Relaxed structures: Fm-3m NbN(100) on Fm-3m TbAs(100)

9 cells of NbN(100) on 5 of TbAs(100), with [01-1] along [01-3]; the film is strained by −1.4% and −1.4% in the plane and +0.8% along its normal. The learned potential PET-MAD placed the film on the substrate, for up to three pairs of terminations. DFT then relaxed up to 6 Å on each side of the interface, with the rest of the substrate held and the rest of the film rigid, and the same atoms of each slab alone.

The interface (20 As, 54 N, 54 Nb and 20 Tb atoms), relaxed in r2SCAN+rVV10:
148
Lattice="4.1182 8.2364 0 -8.2364 4.1182 0 0 0 35.84" pbc="T T F"
As -0.001 0.005 6.525
As -4.119 4.123 6.525
As -0.001 4.123 6.525
As -4.119 8.241 6.525
As -0.001 8.241 6.525
Tb -2.062 2.065 6.665
Tb -6.18 6.183 6.665
Tb -2.062 6.183 6.665
Tb 2.056 6.183 6.665
Tb -2.062 10.301 6.665
Tb 0 0.003 9.458
As -2.062 2.062 9.487
Tb -4.119 4.122 9.458
Tb 0 4.122 9.458
As -6.18 6.181 9.487
As -2.062 6.181 9.487
As 2.056 6.181 9.487
Tb -4.119 8.24 9.458
Tb 0 8.24 9.458
As -2.062 10.299 9.487
As -8.233 4.119 12.33
Tb -2.081 2.07 12.361
As -4.122 4.119 12.381
As -0.005 4.124 12.374
Tb -6.165 6.199 12.367
Tb -2.068 6.179 12.374
Tb 2.048 6.162 12.364
As -4.119 8.24 12.381
As -0.006 8.233 12.371
Tb -2.044 10.282 12.368
Tb 4.098 8.226 15.055
Tb 0.068 4.188 15.224
Tb -0.07 8.325 15.233
As -2.033 2.014 15.309
Tb -4.022 4.062 15.253
As -6.236 6.163 15.333
As -2.063 6.166 15.34
As 2.08 6.21 15.34
Tb -4.195 8.145 15.27
As -2.074 10.329 15.359
N -3.432 3.635 17.798
N 0.69 4.767 17.808
N -4.556 7.776 17.78
N -0.432 8.879 17.787
N 2.256 7.742 18.045
Nb -2.654 1.545 18.058
N -0.522 2.154 18.1
Nb -5.368 2.724 18.082
N -6.049 4.883 18.128
Nb 2.773 5.612 18.078
Nb -6.631 7.011 18.073
Nb -2.475 8.506 18.136
N -3.376 10.46 18.089
Nb -1.407 4.17 18.207
Nb -4.041 5.734 18.192
Nb 0.292 6.806 18.154
N -1.901 6.311 18.256
Nb -8.069 4.247 18.358
Nb -3.243 3.511 20.099
Nb 0.87 4.936 20.101
Nb -4.716 7.622 20.075
Nb -0.566 9.09 20.073
Nb 2.145 7.672 20.224
N -2.61 1.466 20.338
Nb -0.564 2.246 20.254
N -5.333 2.89 20.339
Nb -5.99 4.923 20.282
N -6.755 6.982 20.335
N 0.111 7.018 20.337
N -2.637 8.326 20.323
N -5.328 9.712 20.345
Nb -3.304 10.376 20.258
N -8.112 4.247 20.424
N -1.188 4.285 20.373
N -3.938 5.574 20.357
Nb -1.905 6.301 20.355
N -3.256 3.57 22.397
N 0.815 4.958 22.393
N -4.65 7.643 22.378
N -0.579 9.025 22.381
N -0.56 2.163 22.516
N -6.059 4.928 22.53
N 2.214 7.653 22.497
N -3.278 10.441 22.516
N -1.916 6.298 22.587
Nb -2.671 1.488 22.655
Nb -5.283 2.859 22.655
Nb -8.109 4.245 22.675
Nb -1.213 4.221 22.664
Nb -3.995 5.611 22.656
Nb -6.72 7.04 22.656
Nb 0.162 7.003 22.66
Nb -2.618 8.378 22.653
Nb -5.345 9.67 22.653
N -2.61 1.478 24.787
Nb -0.55 2.165 24.786
N -5.355 2.851 24.787
Nb -3.296 3.538 24.786
N -8.101 4.223 24.787
N -1.237 4.223 24.787
Nb -6.041 4.911 24.786
Nb 0.822 4.911 24.786
N -3.983 5.596 24.787
Nb -1.923 6.284 24.786
N -6.728 6.969 24.787
N 0.135 6.969 24.787
Nb -4.668 7.656 24.786
Nb 2.195 7.656 24.786
N -2.61 8.341 24.787
Nb -0.55 9.029 24.786
N -5.355 9.714 24.787
Nb -3.296 10.402 24.786
N -0.544 2.17 26.956
N -3.289 3.542 26.956
N -6.035 4.915 26.956
N 0.829 4.915 26.956
N -1.917 6.288 26.956
N -4.662 7.661 26.956
N 2.201 7.661 26.956
N -0.544 9.033 26.956
N -3.289 10.406 26.956
Nb -2.604 1.484 27.159
Nb -5.35 2.857 27.159
Nb -8.095 4.23 27.159
Nb -1.231 4.23 27.159
Nb -3.977 5.602 27.159
Nb -6.722 6.975 27.159
Nb 0.141 6.975 27.159
Nb -2.604 8.348 27.159
Nb -5.35 9.721 27.159
Nb -0.546 2.166 29.088
Nb -3.292 3.539 29.088
Nb -6.037 4.912 29.088
Nb 0.827 4.912 29.088
Nb -1.919 6.284 29.088
Nb -4.664 7.657 29.088
Nb 2.199 7.657 29.088
Nb -0.546 9.03 29.088
Nb -3.292 10.402 29.088
N -2.605 1.48 29.378
N -5.35 2.852 29.378
N -8.095 4.225 29.378
N -1.232 4.225 29.378
N -3.977 5.598 29.378
N -6.723 6.971 29.378
N 0.141 6.971 29.378
N -2.604 8.343 29.378
N -5.35 9.716 29.378

The strained slab of Fm-3m NbN(100) alone (54 N and 54 Nb atoms), relaxed in r2SCAN+rVV10:
108
Lattice="4.1182 8.2364 0 -8.2364 4.1182 0 0 0 25.6" pbc="T T F"
N -0.639 2.025 6.924
N -3.387 3.397 6.939
N -6.133 4.771 6.938
N 0.731 4.769 6.938
N -2.015 6.144 6.939
N -4.757 7.516 6.924
N 2.103 7.516 6.938
N -0.639 8.889 6.925
N -3.387 10.261 6.939
Nb -1.329 4.085 7.289
Nb -4.074 5.458 7.29
Nb -6.817 6.831 7.289
Nb 0.044 6.83 7.289
Nb -2.698 8.205 7.289
Nb -5.447 9.576 7.289
Nb 1.42 9.577 7.289
Nb -1.329 10.949 7.289
Nb -4.075 12.321 7.289
Nb -0.641 2.019 9.229
Nb -3.387 3.395 9.248
Nb -6.13 4.76 9.247
Nb 0.731 4.769 9.248
Nb -2.012 6.132 9.247
Nb -4.759 7.51 9.229
Nb 2.107 7.505 9.246
Nb -0.641 8.882 9.229
Nb -3.387 10.259 9.248
N -1.326 4.076 9.438
N -4.073 5.452 9.44
N -6.817 6.824 9.44
N 0.045 6.825 9.439
N -2.699 8.196 9.441
N -5.444 9.567 9.438
N 1.42 9.569 9.44
N -1.326 10.94 9.438
N -4.073 12.316 9.439
N -0.629 2.027 11.479
N -3.398 3.413 11.526
N -6.129 4.743 11.527
N 0.72 4.786 11.525
N -2.011 6.116 11.527
N -4.747 7.517 11.479
N 2.108 7.489 11.526
N -0.629 8.89 11.48
N -3.398 10.277 11.525
Nb -2.685 1.342 11.806
Nb -1.321 4.044 11.812
Nb -8.211 4.121 11.814
Nb -4.093 5.494 11.814
Nb -6.804 6.833 11.806
Nb 0.026 6.866 11.814
Nb -2.686 8.206 11.806
Nb -5.439 9.536 11.812
Nb -1.321 10.908 11.812
Nb -0.644 1.975 13.91
Nb -3.39 3.348 13.91
N -1.331 4.033 13.911
Nb -6.135 4.72 13.91
Nb 0.728 4.72 13.91
N -4.077 5.405 13.911
Nb -2.017 6.093 13.91
N -6.822 6.778 13.911
N 0.041 6.778 13.911
Nb -4.763 7.466 13.91
Nb 2.101 7.466 13.91
N -2.704 8.151 13.911
Nb -0.644 8.839 13.91
N -5.45 9.524 13.911
N 1.414 9.524 13.911
Nb -3.39 10.211 13.91
N -1.331 10.896 13.911
N -4.077 12.269 13.911
N -0.638 1.979 16.08
N -3.384 3.352 16.08
N -6.129 4.724 16.08
N 0.735 4.725 16.08
N -2.011 6.097 16.08
N -4.756 7.47 16.08
N 2.107 7.47 16.08
N -0.638 8.843 16.08
N -3.384 10.215 16.08
Nb -1.326 4.039 16.284
Nb -4.071 5.412 16.284
Nb -6.816 6.785 16.284
Nb 0.047 6.785 16.284
Nb -2.698 8.157 16.284
Nb -5.444 9.53 16.284
Nb 1.42 9.53 16.284
Nb -1.326 10.903 16.284
Nb -4.071 12.276 16.284
Nb -0.64 1.976 18.212
Nb -3.386 3.348 18.212
Nb -6.131 4.721 18.212
Nb 0.732 4.721 18.212
Nb -2.013 6.094 18.212
Nb -4.759 7.466 18.212
Nb 2.105 7.467 18.212
Nb -0.64 8.839 18.212
Nb -3.386 10.212 18.212
N -1.326 4.035 18.503
N -4.071 5.407 18.503
N -6.817 6.78 18.503
N 0.047 6.78 18.503
N -2.699 8.153 18.503
N -5.444 9.526 18.503
N 1.419 9.526 18.503
N -1.326 10.898 18.503
N -4.071 12.271 18.503
